Relaxed point defects in Fe2Si3 (P-3m1)

Each is one defect in a periodic cell, named by the atoms that it adds and removes. Nearby atoms may have rearranged, and its site needn't be the most stable one. Unless it was free, the lattice is the bulk crystal's, which may come from another functional.

In in place of one Si atom (Fe28InSi41), relaxed in r2SCAN:
70
Lattice="3.807 0 -9.2681 7.6139 6.5939 0 1.9035 -9.8908 0" pbc="T T T"
Si 9.516 3.295 -9.263
Fe 5.712 -7.699 -8.872
Fe 7.615 -4.384 -8.564
Fe 11.407 -4.405 -8.563
Fe 5.717 -1.106 -8.563
Fe 9.511 -1.103 -8.568
Fe 7.621 2.191 -8.562
Fe 11.424 2.213 -8.563
Si 9.505 -5.515 -7.609
Si 5.712 -5.273 -7.597
Si 11.234 -2.312 -7.6
Si 3.795 -2.181 -7.608
Si 7.611 -2.198 -7.615
Si 5.903 0.985 -7.591
Si 9.539 1.104 -7.614
In 5.712 -7.689 -6.413
Si 3.779 -4.352 -6.281
Si 7.658 -4.364 -6.286
Si 5.714 -1.151 -6.283
Si 9.471 -1.076 -6.303
Si 7.669 2.2 -6.282
Si 9.493 5.445 -6.281
Fe 5.717 -5.395 -5.299
Fe 3.795 -2.174 -5.326
Fe 7.612 -2.2 -5.338
Fe 11.341 -2.249 -5.311
Fe 5.789 1.051 -5.298
Fe 9.545 1.101 -5.344
Fe 7.598 4.37 -5.332
Si 5.703 -3.262 -4.631
Si 9.493 -3.326 -4.638
Si 7.644 -0.01 -4.645
Si 9.516 3.296 -4.634
Si 3.818 -6.586 -4.544
Si 3.803 0.004 -4.536
Si 5.707 3.29 -4.525
Fe 9.52 -1.099 -3.965
Fe 5.703 -7.692 -3.872
Fe 3.803 -4.384 -3.918
Fe 7.618 -4.396 -3.918
Fe 1.894 -1.109 -3.917
Fe 5.712 -1.098 -3.914
Fe 7.624 2.189 -3.922
Si 3.826 -8.813 -2.961
Si 5.709 -5.49 -2.954
Si 3.803 -2.199 -2.968
Si 7.594 -2.21 -2.984
Si 5.705 1.106 -2.953
Si 9.52 1.132 -2.984
Si 7.62 4.384 -2.973
Si 9.51 -1.085 -1.803
Si 3.808 -4.386 -1.654
Si 7.634 -4.398 -1.655
Si 1.897 -1.115 -1.653
Si 5.705 -1.099 -1.653
Si 7.613 2.187 -1.656
Si 3.804 2.213 -1.636
Fe 1.909 -5.527 -0.684
Fe 5.732 -5.469 -0.709
Fe 3.806 -2.193 -0.708
Fe 7.646 -2.179 -0.683
Fe 1.863 1.114 -0.672
Fe 5.69 1.106 -0.707
Fe 7.617 4.364 -0.714
Si 3.888 -6.545 -0.034
Si 1.909 -3.293 -0.02
Si 5.704 -3.291 -0.015
Si 3.808 -0.005 -0.013
Si 7.542 0.049 -0.032
Si 7.607 6.493 -0.025
